Relaxed structures from a DFT study of an adatom of H on free-standing monolayer GaS

They can include metastable forms and reference structures, such as a clean host or a free molecule. Learned potentials proposed many of the starting structures, and made any amorphous part.

A slab (Ga72HS72, charge +1), relaxed in HSE06:
145
Lattice="21.5908 0 0 -10.7954 18.6982 0 0 0 21" pbc="T T F"
S 0.005 2.095 7.665
S 3.603 2.08 7.69
S 7.199 2.078 7.686
S 10.793 2.078 7.687
S 14.389 2.08 7.691
S 17.986 2.095 7.67
S -1.8 5.197 7.691
S 1.802 5.199 7.687
S 5.399 5.195 7.686
S 8.996 5.194 7.686
S 12.593 5.195 7.687
S 16.19 5.199 7.688
S -3.599 8.311 7.689
S 0 8.311 7.689
S 3.598 8.31 7.687
S 7.197 8.308 7.686
S 10.795 8.308 7.686
S 14.394 8.31 7.688
S -5.397 11.426 7.689
S -1.8 11.426 7.69
S 1.798 11.426 7.689
S 5.395 11.421 7.686
S 8.996 11.422 7.692
S 12.597 11.421 7.687
S -7.194 14.541 7.69
S -3.597 14.542 7.689
S -0.001 14.542 7.689
S 3.595 14.541 7.69
S 7.185 14.529 7.668
S 10.807 14.529 7.666
S -8.978 17.656 7.667
S -5.392 17.659 7.686
S -1.799 17.659 7.688
S 1.793 17.659 7.688
S 5.38 17.655 7.669
S 8.997 17.659 7.734
Ga 0.038 0.023 8.691
Ga 3.617 0.004 8.747
Ga 14.375 0.004 8.749
Ga 17.955 0.021 8.692
Ga -1.799 3.123 8.736
Ga 1.811 3.129 8.746
Ga 16.179 3.13 8.749
Ga 7.191 12.447 8.748
Ga 10.8 12.449 8.747
Ga 8.997 15.538 8.692
Ga -8.99 15.578 8.735
Ga 5.391 15.577 8.737
Ga 7.203 0.004 8.753
Ga 10.788 0.004 8.754
Ga 5.408 3.123 8.753
Ga 8.996 3.119 8.753
Ga 12.584 3.122 8.754
Ga -3.603 6.239 8.754
Ga 0.004 6.239 8.753
Ga 3.605 6.236 8.753
Ga 7.199 6.231 8.753
Ga 10.793 6.231 8.753
Ga 14.387 6.236 8.754
Ga -5.398 9.349 8.755
Ga 1.799 9.348 8.755
Ga 5.398 9.341 8.753
Ga 8.996 9.336 8.753
Ga 12.594 9.341 8.753
Ga -1.8 9.351 8.755
Ga -7.193 12.458 8.753
Ga -3.597 12.464 8.755
Ga -0.002 12.464 8.755
Ga 3.595 12.458 8.753
Ga -5.39 15.582 8.753
Ga -1.799 15.582 8.755
Ga 1.791 15.582 8.754
Ga 0.199 0.115 11.14
Ga 17.794 0.113 11.141
Ga 8.997 15.354 11.142
Ga 3.641 0.009 11.214
Ga 7.207 0.005 11.216
Ga 10.784 0.005 11.216
Ga 14.351 0.01 11.215
Ga -1.799 3.127 11.197
Ga 1.828 3.148 11.213
Ga 5.412 3.125 11.215
Ga 8.996 3.12 11.216
Ga 12.579 3.125 11.216
Ga 16.164 3.148 11.216
Ga -3.603 6.24 11.215
Ga 0.004 6.24 11.214
Ga 3.608 6.239 11.215
Ga 7.2 6.231 11.215
Ga 10.792 6.231 11.216
Ga 14.384 6.239 11.216
Ga -5.398 9.349 11.218
Ga 1.799 9.348 11.217
Ga 5.397 9.337 11.215
Ga 8.996 9.331 11.215
Ga 12.595 9.337 11.216
Ga -1.8 9.351 11.217
Ga 7.183 12.425 11.214
Ga 10.808 12.425 11.213
Ga -7.193 12.458 11.214
Ga -3.597 12.464 11.217
Ga -0.002 12.464 11.217
Ga 3.593 12.458 11.214
Ga -8.987 15.575 11.196
Ga -5.389 15.581 11.214
Ga -1.799 15.582 11.217
Ga 1.79 15.581 11.215
Ga 5.387 15.575 11.198
S 8.996 17.662 11.986
S 0.009 2.094 12.289
S 3.605 2.082 12.28
S 7.199 2.079 12.285
S 10.792 2.079 12.285
S 14.386 2.082 12.282
S 17.983 2.093 12.289
S -1.799 5.186 12.274
S 1.804 5.203 12.286
S 5.4 5.196 12.284
S 8.996 5.194 12.284
S 12.592 5.196 12.285
S 16.188 5.204 12.288
S -3.598 8.31 12.285
S -0.001 8.309 12.284
S 3.598 8.31 12.285
S 7.196 8.307 12.285
S 10.796 8.307 12.285
S 14.394 8.31 12.286
S -5.398 11.427 12.285
S -1.8 11.426 12.284
S 1.799 11.427 12.284
S 5.391 11.417 12.287
S 8.996 11.418 12.28
S 12.6 11.418 12.287
S -7.203 14.547 12.274
S -3.599 14.542 12.284
S 0 14.542 12.285
S 3.604 14.546 12.275
S 7.187 14.527 12.288
S 10.806 14.526 12.289
S -8.977 17.658 12.287
S -5.387 17.658 12.287
S -1.8 17.659 12.286
S 1.788 17.658 12.288
S 5.378 17.659 12.289
H 8.995 17.664 13.335

A slab (Ga72HS72, net moment 1 μB), relaxed in HSE06:
145
Lattice="21.5908 0 0 -10.7954 18.6982 0 0 0 21" pbc="T T F"
S 17.995 2.141 7.535
S 5.344 17.625 7.535
S 7.188 2.079 7.637
S 10.786 2.08 7.618
S 14.389 2.081 7.609
S -1.794 5.199 7.64
S 5.393 5.194 7.646
S 8.989 5.198 7.632
S 12.588 5.202 7.619
S 16.186 5.214 7.614
S -3.598 8.317 7.632
S 0.003 8.309 7.644
S 7.194 8.314 7.646
S 10.79 8.318 7.638
S 14.389 8.323 7.628
S -5.402 11.432 7.641
S -1.799 11.427 7.638
S 1.802 11.424 7.644
S 12.589 11.439 7.645
S -3.605 14.544 7.641
S -0.005 14.539 7.632
S 3.597 14.535 7.64
S -5.411 17.658 7.644
S -1.812 17.658 7.627
S 1.778 17.656 7.614
S -0.002 2.051 7.697
S 3.591 2.077 7.651
S 1.797 5.185 7.654
S 3.599 8.31 7.65
S 5.405 11.433 7.654
S 8.993 11.433 7.653
S -7.206 14.548 7.654
S 7.219 14.558 7.698
S 10.774 14.566 7.71
S -9.027 17.666 7.709
S 8.962 17.679 7.664
Ga 17.881 0.065 8.595
Ga 3.598 0.006 8.723
Ga 7.192 0 8.7
Ga 10.786 0.002 8.686
Ga 1.801 3.114 8.731
Ga 5.395 3.117 8.711
Ga 8.994 3.118 8.694
Ga 12.59 3.119 8.677
Ga 16.198 3.123 8.662
Ga 19.77 3.118 8.698
Ga -0.001 6.234 8.713
Ga 3.596 6.231 8.714
Ga 7.195 6.234 8.707
Ga 10.793 6.234 8.694
Ga 14.388 6.24 8.687
Ga 17.987 6.236 8.693
Ga -1.799 9.349 8.704
Ga 1.798 9.35 8.712
Ga -5.399 9.35 8.699
Ga 5.398 9.352 8.715
Ga 8.994 9.352 8.712
Ga 12.592 9.354 8.701
Ga -7.199 12.467 8.713
Ga -3.598 12.465 8.705
Ga 0 12.465 8.704
Ga 3.598 12.465 8.713
Ga 7.2 12.465 8.732
Ga 10.79 12.462 8.725
Ga -8.992 15.579 8.744
Ga -5.4 15.583 8.712
Ga -1.801 15.583 8.698
Ga 1.794 15.585 8.693
Ga 5.385 15.6 8.698
Ga 3.596 18.691 8.662
Ga 8.984 15.639 8.774
Ga 10.739 18.681 8.773
Ga 17.915 0.045 11.041
Ga 10.796 0.002 11.147
Ga 12.593 3.117 11.138
Ga 16.198 3.114 11.126
Ga 14.393 6.231 11.148
Ga 3.603 18.695 11.126
Ga 3.644 0.007 11.18
Ga 7.212 0 11.161
Ga 1.806 3.115 11.191
Ga 5.402 3.119 11.173
Ga 8.999 3.118 11.155
Ga 19.765 3.102 11.161
Ga -0.004 6.229 11.173
Ga 3.597 6.232 11.177
Ga 7.197 6.233 11.168
Ga 10.796 6.229 11.156
Ga 17.986 6.229 11.155
Ga -5.394 9.341 11.161
Ga -1.798 9.346 11.165
Ga 1.798 9.35 11.174
Ga 8.996 9.344 11.175
Ga 12.602 9.337 11.163
Ga 5.398 9.351 11.177
Ga 10.812 12.422 11.182
Ga -7.185 12.454 11.176
Ga -3.59 12.461 11.166
Ga 0.004 12.466 11.165
Ga 3.6 12.471 11.174
Ga 7.201 12.461 11.192
Ga -8.961 15.562 11.199
Ga -5.382 15.578 11.175
Ga -1.791 15.583 11.16
Ga 1.799 15.59 11.155
Ga 5.397 15.612 11.162
Ga 9.027 15.565 11.246
Ga -10.765 18.679 11.245
S -0.011 2.082 12.248
S 7.205 2.078 12.228
S 10.799 2.079 12.213
S 14.395 2.077 12.185
S 17.967 2.073 12.213
S -1.808 5.186 12.223
S 1.797 5.195 12.247
S 5.4 5.195 12.239
S 8.998 5.192 12.226
S 12.595 5.189 12.213
S 16.184 5.194 12.21
S -3.596 8.304 12.226
S -0.002 8.308 12.237
S 3.598 8.311 12.24
S 7.197 8.307 12.239
S 10.799 8.303 12.229
S 14.398 8.301 12.225
S -5.386 11.416 12.233
S -1.794 11.424 12.232
S 1.8 11.429 12.237
S 5.396 11.428 12.248
S 12.614 11.402 12.245
S -3.583 14.538 12.233
S 0.006 14.545 12.226
S 3.601 14.555 12.223
S 7.188 14.55 12.249
S -5.367 17.656 12.244
S -1.789 17.66 12.225
S 1.795 17.667 12.21
S 5.389 17.684 12.214
S 3.61 2.08 12.253
S 9 11.416 12.255
S -7.166 14.526 12.257
S 10.839 14.486 12.259
S -8.925 17.651 12.258
S 9.249 17.514 12.581
H 10.161 16.987 13.465

A slab (Ga72HS72, charge -1), relaxed in r2SCAN+rVV10:
145
Lattice="21.4627 0 0 -10.7314 18.5873 0 0 0 21" pbc="T T F"
S 8.959 17.564 7.047
S 0.001 2.046 7.052
S 3.567 2.06 7.106
S 7.151 2.068 7.087
S 10.732 2.066 7.089
S 14.314 2.068 7.086
S 17.897 2.06 7.109
S -1.792 5.162 7.103
S 1.793 5.162 7.103
S 5.366 5.159 7.088
S 8.944 5.163 7.087
S 12.521 5.163 7.087
S 16.098 5.159 7.088
S -3.577 8.262 7.083
S 0.001 8.264 7.082
S 3.578 8.262 7.082
S 7.155 8.261 7.089
S 10.732 8.261 7.086
S 14.309 8.261 7.089
S -5.364 11.358 7.08
S -1.788 11.359 7.085
S 1.789 11.359 7.085
S 5.365 11.358 7.08
S 8.947 11.361 7.084
S 12.517 11.361 7.085
S -7.157 14.455 7.097
S -3.574 14.456 7.08
S 0.001 14.457 7.084
S 3.575 14.456 7.079
S 7.159 14.454 7.1
S 10.732 14.47 7.106
S -8.961 17.566 7.054
S -5.364 17.559 7.098
S -1.787 17.555 7.08
S 1.788 17.555 7.08
S 5.366 17.56 7.1
Ga -1.72 3.058 8.142
Ga 1.722 3.057 8.14
Ga -8.943 15.567 8.139
Ga 8.946 15.569 8.139
Ga 7.224 18.55 8.139
Ga -7.221 18.551 8.138
Ga 7.151 -0.001 8.157
Ga 14.313 0 8.158
Ga 5.347 3.087 8.162
Ga 8.937 3.095 8.159
Ga 12.527 3.095 8.16
Ga 16.116 3.087 8.163
Ga -3.574 6.193 8.16
Ga 0 6.193 8.16
Ga 3.575 6.193 8.16
Ga 7.15 6.192 8.16
Ga 10.732 6.196 8.16
Ga 14.314 6.192 8.16
Ga -5.361 9.296 8.157
Ga -1.787 9.291 8.157
Ga 1.788 9.291 8.157
Ga 5.362 9.296 8.157
Ga 8.944 9.301 8.158
Ga 12.52 9.301 8.158
Ga -7.155 12.396 8.156
Ga -3.579 12.394 8.155
Ga 0 12.392 8.156
Ga 3.58 12.395 8.155
Ga 7.156 12.395 8.156
Ga 10.732 12.414 8.16
Ga -5.369 15.492 8.155
Ga -1.791 15.491 8.155
Ga 1.793 15.49 8.155
Ga 5.37 15.492 8.156
Ga 0.001 18.583 8.156
Ga 21.457 0 8.62
Ga 3.539 0.007 10.582
Ga 7.156 -0.001 10.59
Ga 14.308 -0.001 10.59
Ga 17.928 0.006 10.584
Ga 1.774 3.061 10.585
Ga 5.361 3.096 10.599
Ga 8.939 3.096 10.596
Ga 12.525 3.096 10.597
Ga 16.102 3.096 10.599
Ga 19.69 3.06 10.586
Ga -3.576 6.197 10.593
Ga 0.001 6.192 10.594
Ga 3.578 6.197 10.592
Ga 7.151 6.194 10.597
Ga 10.732 6.196 10.596
Ga 14.313 6.194 10.597
Ga -5.361 9.296 10.594
Ga -1.786 9.291 10.596
Ga 1.788 9.291 10.596
Ga 5.362 9.296 10.594
Ga 8.944 9.299 10.595
Ga 12.52 9.299 10.595
Ga -7.152 12.392 10.589
Ga -3.579 12.395 10.593
Ga 0.001 12.392 10.593
Ga 3.58 12.395 10.593
Ga 7.154 12.391 10.589
Ga 10.731 12.398 10.596
Ga -5.371 15.493 10.59
Ga -1.792 15.49 10.593
Ga 1.793 15.49 10.593
Ga 5.372 15.493 10.591
Ga 8.969 15.524 10.585
Ga 12.495 15.522 10.584
Ga 0.001 18.582 10.593
S -7.158 14.449 11.649
S 7.16 14.448 11.647
S -5.36 17.563 11.648
S 5.362 17.563 11.648
S 3.576 2.065 11.674
S 7.156 2.065 11.672
S 10.732 2.064 11.666
S 14.308 2.065 11.674
S 17.887 2.065 11.675
S -1.797 5.164 11.652
S 1.798 5.164 11.651
S 5.367 5.164 11.674
S 8.944 5.164 11.67
S 12.52 5.164 11.67
S 16.097 5.165 11.674
S -3.577 8.265 11.671
S 0.001 8.263 11.673
S 3.578 8.264 11.671
S 7.154 8.262 11.666
S 10.732 8.261 11.669
S 14.31 8.263 11.667
S -5.363 11.358 11.669
S -1.788 11.36 11.666
S 1.789 11.36 11.665
S 5.364 11.358 11.669
S 8.943 11.358 11.671
S 12.521 11.359 11.67
S -3.576 14.457 11.669
S 0.001 14.457 11.664
S 3.577 14.457 11.669
S 10.731 14.457 11.674
S -1.785 17.554 11.669
S 1.787 17.553 11.669
S 0.001 2.246 11.844
S -8.786 17.468 11.84
S 8.788 17.467 11.843
Ga 0.001 0.002 12.405
H -10.73 18.585 13.953

A slab (Ga72HS72, charge -1), relaxed in HSE06:
145
Lattice="21.5908 0 0 -10.7954 18.6982 0 0 0 21" pbc="T T F"
S 0 2.075 7.029
S -8.999 17.662 7.031
S 8.998 17.661 7.028
S 3.588 2.072 7.103
S 7.194 2.079 7.083
S 10.796 2.078 7.085
S 14.397 2.079 7.082
S 18.003 2.072 7.102
S -1.804 5.197 7.096
S 1.804 5.197 7.096
S 5.398 5.191 7.083
S 8.996 5.194 7.084
S 12.595 5.194 7.084
S 16.194 5.191 7.083
S -3.599 8.313 7.079
S 0 8.315 7.078
S 3.599 8.313 7.079
S 7.197 8.311 7.086
S 10.796 8.31 7.083
S 14.394 8.311 7.085
S -5.396 11.425 7.079
S -1.799 11.427 7.083
S 1.799 11.427 7.083
S 5.396 11.425 7.078
S 9 11.429 7.082
S 12.592 11.429 7.082
S -7.197 14.538 7.095
S -3.595 14.541 7.078
S 0 14.543 7.083
S 3.595 14.541 7.077
S 7.197 14.538 7.095
S 10.796 14.556 7.102
S -5.393 17.663 7.095
S -1.797 17.659 7.078
S 1.797 17.659 7.078
S 5.393 17.663 7.095
Ga 7.194 -0.001 8.146
Ga 14.397 -0.001 8.146
Ga -1.729 3.078 8.122
Ga 1.73 3.078 8.122
Ga 5.379 3.106 8.148
Ga 8.99 3.113 8.147
Ga 12.601 3.113 8.147
Ga 16.212 3.106 8.148
Ga -3.596 6.231 8.147
Ga 0 6.23 8.145
Ga 3.596 6.231 8.147
Ga 7.191 6.229 8.147
Ga 10.796 6.233 8.148
Ga 14.4 6.229 8.147
Ga -1.798 9.347 8.146
Ga 1.798 9.347 8.146
Ga -5.393 9.352 8.146
Ga 5.394 9.352 8.146
Ga 8.997 9.356 8.147
Ga 12.595 9.356 8.147
Ga -7.197 12.469 8.146
Ga -3.6 12.468 8.145
Ga 0 12.466 8.146
Ga 3.601 12.468 8.145
Ga 7.197 12.469 8.146
Ga 10.796 12.488 8.148
Ga -5.4 15.584 8.144
Ga -1.802 15.583 8.145
Ga 1.802 15.582 8.145
Ga 5.4 15.584 8.144
Ga -8.995 15.661 8.121
Ga 8.995 15.662 8.121
Ga -7.265 18.658 8.122
Ga 0 18.693 8.146
Ga 7.265 18.657 8.121
Ga -0.002 0 8.603
Ga 3.558 0.006 10.593
Ga 7.198 -0.001 10.603
Ga 14.394 -0.001 10.603
Ga 18.034 0.005 10.592
Ga 1.783 3.078 10.593
Ga 5.395 3.115 10.608
Ga 8.993 3.114 10.608
Ga 12.599 3.114 10.608
Ga 16.197 3.114 10.607
Ga 19.808 3.078 10.593
Ga -3.597 6.234 10.604
Ga 0 6.227 10.604
Ga 3.598 6.234 10.604
Ga 7.193 6.231 10.608
Ga 10.796 6.233 10.608
Ga 14.398 6.231 10.608
Ga -1.797 9.346 10.608
Ga 1.798 9.346 10.608
Ga -5.393 9.352 10.607
Ga 5.394 9.352 10.607
Ga 8.996 9.354 10.608
Ga 12.595 9.354 10.608
Ga -7.195 12.467 10.603
Ga -3.6 12.469 10.608
Ga 0 12.466 10.607
Ga 3.601 12.469 10.607
Ga 7.196 12.466 10.603
Ga 10.796 12.47 10.607
Ga -5.403 15.585 10.604
Ga -1.803 15.582 10.608
Ga 1.803 15.582 10.607
Ga 5.403 15.585 10.603
Ga 9.021 15.616 10.592
Ga 12.57 15.615 10.593
Ga 0 18.693 10.607
S 3.598 2.078 11.673
S 7.198 2.078 11.676
S 10.796 2.076 11.67
S 14.393 2.078 11.675
S 17.993 2.077 11.672
S -1.808 5.193 11.653
S 1.808 5.193 11.653
S 5.399 5.195 11.676
S 8.997 5.194 11.673
S 12.594 5.194 11.673
S 16.193 5.195 11.676
S -3.599 8.313 11.675
S 0 8.311 11.675
S 3.599 8.313 11.675
S 7.196 8.311 11.671
S 10.796 8.31 11.673
S 14.395 8.311 11.671
S -5.395 11.425 11.675
S -1.799 11.427 11.671
S 1.799 11.427 11.671
S 5.396 11.425 11.675
S 8.996 11.426 11.675
S 12.595 11.426 11.675
S -7.202 14.536 11.653
S -3.598 14.543 11.674
S 0 14.543 11.671
S 3.598 14.543 11.674
S 7.202 14.536 11.651
S 10.795 14.544 11.672
S -5.394 17.668 11.653
S -1.797 17.659 11.675
S 1.797 17.658 11.675
S 5.394 17.668 11.652
S 0 2.254 11.846
S -8.844 17.572 11.845
S 8.843 17.571 11.846
Ga 0 0.001 12.419
H 10.794 18.695 13.972

A slab (Ga72HS72, charge -2, net moment 1 μB), relaxed in r2SCAN+rVV10:
145
Lattice="21.4627 0 0 -10.7314 18.5873 0 0 0 21" pbc="T T F"
S 0 2.048 7.04
S -8.963 17.567 7.042
S 8.958 17.565 7.041
S 3.567 2.062 7.103
S 7.151 2.067 7.076
S 10.732 2.066 7.085
S 14.312 2.066 7.079
S 17.895 2.061 7.109
S -1.793 5.164 7.096
S 1.793 5.165 7.096
S 5.365 5.161 7.077
S 8.945 5.166 7.076
S 12.518 5.166 7.078
S 16.099 5.161 7.079
S -3.577 8.261 7.073
S 0 8.267 7.079
S 3.578 8.262 7.074
S 7.154 8.263 7.087
S 10.731 8.26 7.077
S 14.308 8.262 7.086
S -5.367 11.359 7.071
S -1.787 11.36 7.078
S 1.788 11.361 7.08
S 5.367 11.36 7.075
S 8.945 11.363 7.079
S 12.518 11.363 7.077
S -7.156 14.454 7.092
S -3.573 14.456 7.076
S 0.001 14.456 7.078
S 3.574 14.456 7.08
S 7.156 14.454 7.098
S 10.73 14.469 7.105
S -5.363 17.559 7.091
S -1.788 17.557 7.07
S 1.79 17.556 7.073
S 5.364 17.559 7.097
Ga 7.152 0 8.149
Ga -1.718 3.061 8.136
Ga 1.719 3.06 8.134
Ga -8.94 15.57 8.133
Ga 8.941 15.571 8.136
Ga -7.222 18.547 8.132
Ga 7.223 18.546 8.137
Ga 14.311 0.001 8.154
Ga 5.355 3.093 8.155
Ga 8.932 3.102 8.154
Ga 12.531 3.102 8.156
Ga 16.106 3.094 8.16
Ga -3.575 6.195 8.153
Ga 0 6.193 8.155
Ga 3.576 6.195 8.152
Ga 7.151 6.186 8.155
Ga 10.731 6.197 8.152
Ga 14.312 6.186 8.156
Ga -5.356 9.3 8.153
Ga -1.795 9.294 8.155
Ga 1.796 9.295 8.156
Ga 5.356 9.301 8.155
Ga 8.951 9.303 8.156
Ga 12.512 9.303 8.155
Ga -7.155 12.396 8.15
Ga -3.581 12.386 8.152
Ga 0 12.393 8.152
Ga 3.581 12.387 8.157
Ga 7.156 12.395 8.154
Ga 10.732 12.405 8.157
Ga -5.37 15.493 8.151
Ga -1.785 15.497 8.152
Ga 1.786 15.497 8.155
Ga 5.369 15.493 8.157
Ga 0 18.577 8.152
Ga -0.003 0.003 8.612
Ga 3.537 0.005 10.574
Ga 7.156 0 10.584
Ga 14.307 0.001 10.59
Ga 17.927 0.003 10.581
Ga -1.769 3.063 10.58
Ga 1.77 3.062 10.579
Ga 5.371 3.102 10.587
Ga 8.934 3.102 10.586
Ga 12.529 3.103 10.588
Ga 16.092 3.102 10.592
Ga -3.577 6.199 10.589
Ga 0 6.189 10.587
Ga 3.579 6.199 10.588
Ga 7.153 6.187 10.587
Ga 10.731 6.197 10.593
Ga 14.31 6.187 10.589
Ga -5.355 9.301 10.586
Ga -1.794 9.294 10.588
Ga 1.796 9.295 10.589
Ga 5.355 9.301 10.588
Ga 8.951 9.301 10.588
Ga 12.513 9.301 10.587
Ga -7.152 12.392 10.585
Ga -3.581 12.387 10.586
Ga 0 12.393 10.592
Ga 3.581 12.387 10.59
Ga 7.154 12.391 10.59
Ga 10.732 12.387 10.589
Ga -5.373 15.495 10.582
Ga -1.786 15.496 10.586
Ga 1.786 15.496 10.589
Ga 5.373 15.495 10.589
Ga 8.966 15.526 10.58
Ga 12.497 15.524 10.575
Ga 0 18.576 10.586
S -1.798 5.165 11.646
S 1.799 5.164 11.644
S -7.159 14.449 11.642
S 7.16 14.449 11.646
S -5.36 17.564 11.641
S 5.36 17.565 11.647
S 3.579 2.066 11.664
S 7.156 2.065 11.667
S 10.731 2.065 11.656
S 14.306 2.066 11.672
S 17.886 2.067 11.667
S 5.367 5.166 11.668
S 8.945 5.165 11.667
S 12.517 5.166 11.667
S 16.097 5.167 11.671
S -3.578 8.263 11.669
S 0 8.264 11.665
S 3.578 8.262 11.67
S 7.154 8.262 11.657
S 10.732 8.26 11.667
S 14.31 8.264 11.657
S -5.365 11.359 11.667
S -1.788 11.361 11.663
S 1.787 11.361 11.665
S 5.366 11.359 11.671
S 8.943 11.358 11.67
S 12.523 11.359 11.668
S -3.576 14.457 11.66
S -0.001 14.457 11.663
S 3.575 14.457 11.666
S 10.733 14.457 11.665
S -1.788 17.556 11.667
S 1.787 17.556 11.669
S 0.001 2.246 11.843
S -8.79 17.468 11.833
S 8.788 17.466 11.845
Ga 0.001 0.001 12.405
H 0.004 0.001 13.96

A slab (Ga72HS72, charge -2, net moment 1 μB), relaxed in r2SCAN+rVV10:
145
Lattice="21.4627 0 0 -10.7314 18.5873 0 0 0 21" pbc="T T F"
S 0.002 2.047 7.042
S -8.956 17.565 7.038
S 8.959 17.564 7.034
S 3.571 2.061 7.113
S 7.154 2.066 7.083
S 10.734 2.066 7.09
S 14.314 2.067 7.08
S 17.897 2.061 7.108
S -1.79 5.164 7.097
S 1.796 5.163 7.099
S 5.367 5.16 7.083
S 8.948 5.165 7.082
S 12.52 5.165 7.08
S 16.101 5.162 7.081
S -3.575 8.261 7.077
S 0.003 8.266 7.082
S 3.581 8.26 7.076
S 7.157 8.261 7.09
S 10.734 8.259 7.082
S 14.311 8.262 7.09
S -5.364 11.36 7.078
S -1.785 11.36 7.083
S 1.79 11.36 7.082
S 5.37 11.359 7.075
S 8.948 11.362 7.081
S 12.522 11.362 7.082
S -7.153 14.454 7.101
S -3.57 14.455 7.083
S 0.002 14.456 7.083
S 3.576 14.455 7.08
S 7.159 14.453 7.097
S 10.735 14.468 7.112
S -5.361 17.56 7.102
S -1.787 17.556 7.078
S 1.792 17.556 7.075
S 5.366 17.559 7.097
Ga -1.717 3.06 8.137
Ga 1.72 3.06 8.139
Ga -8.937 15.573 8.139
Ga 8.943 15.572 8.135
Ga -7.222 18.545 8.14
Ga 7.227 18.546 8.136
Ga 7.155 0.001 8.158
Ga 14.314 0.001 8.154
Ga 5.361 3.093 8.163
Ga 8.935 3.102 8.161
Ga 12.534 3.102 8.159
Ga 16.108 3.094 8.16
Ga -3.572 6.195 8.156
Ga 0.003 6.192 8.158
Ga 3.578 6.195 8.156
Ga 7.154 6.185 8.161
Ga 10.734 6.196 8.157
Ga 14.314 6.185 8.159
Ga -5.353 9.3 8.158
Ga -1.793 9.294 8.158
Ga 1.799 9.294 8.158
Ga 5.359 9.3 8.157
Ga 8.954 9.303 8.159
Ga 12.515 9.303 8.16
Ga -7.152 12.395 8.158
Ga -3.578 12.386 8.16
Ga 0.003 12.392 8.156
Ga 3.584 12.386 8.157
Ga 7.158 12.394 8.154
Ga 10.735 12.402 8.162
Ga -5.366 15.492 8.161
Ga -1.782 15.497 8.16
Ga 1.787 15.497 8.157
Ga 5.373 15.492 8.155
Ga 0.003 18.576 8.158
Ga -10.731 18.584 8.604
Ga 3.536 0.001 10.585
Ga 7.16 0.001 10.593
Ga 14.309 0.001 10.589
Ga 17.931 0.003 10.58
Ga -1.769 3.063 10.581
Ga 1.774 3.062 10.583
Ga 5.375 3.101 10.595
Ga 8.937 3.102 10.593
Ga 12.532 3.103 10.591
Ga 16.094 3.103 10.592
Ga -3.575 6.199 10.591
Ga 0.003 6.189 10.589
Ga 3.58 6.199 10.592
Ga 7.156 6.186 10.593
Ga 10.734 6.196 10.597
Ga 14.313 6.187 10.591
Ga -5.352 9.301 10.591
Ga -1.792 9.294 10.592
Ga 1.798 9.294 10.591
Ga 5.358 9.301 10.59
Ga 8.953 9.301 10.591
Ga 12.515 9.301 10.592
Ga -7.151 12.392 10.593
Ga -3.578 12.387 10.593
Ga 0.003 12.392 10.595
Ga 3.584 12.387 10.59
Ga 7.157 12.391 10.59
Ga 10.734 12.386 10.593
Ga -8.963 15.529 10.583
Ga -5.369 15.494 10.592
Ga -1.782 15.496 10.593
Ga 1.788 15.497 10.59
Ga 5.376 15.494 10.587
Ga 8.969 15.528 10.579
Ga 0.003 18.575 10.59
S -1.796 5.164 11.648
S 1.801 5.164 11.649
S -7.157 14.45 11.648
S 7.163 14.45 11.645
S -5.358 17.565 11.649
S 5.364 17.564 11.644
S 3.581 2.066 11.668
S 7.159 2.066 11.676
S 10.735 2.064 11.661
S 14.31 2.066 11.672
S 17.888 2.066 11.666
S 5.368 5.166 11.675
S 8.948 5.165 11.672
S 12.52 5.165 11.671
S 16.1 5.166 11.673
S -3.575 8.262 11.673
S 0.003 8.263 11.667
S 3.581 8.262 11.673
S 7.156 8.263 11.661
S 10.734 8.259 11.671
S 14.313 8.263 11.661
S -5.363 11.359 11.674
S -1.784 11.36 11.668
S 1.791 11.36 11.667
S 5.369 11.359 11.671
S 8.944 11.358 11.673
S 12.524 11.358 11.674
S -3.572 14.457 11.67
S 0.004 14.456 11.667
S 3.579 14.457 11.666
S 10.734 14.458 11.665
S -1.784 17.556 11.674
S 1.792 17.556 11.672
S 0.003 2.243 11.839
S 8.791 17.466 11.847
S -8.784 17.465 11.854
Ga 0.003 0.002 12.411
H 0 0.009 13.966
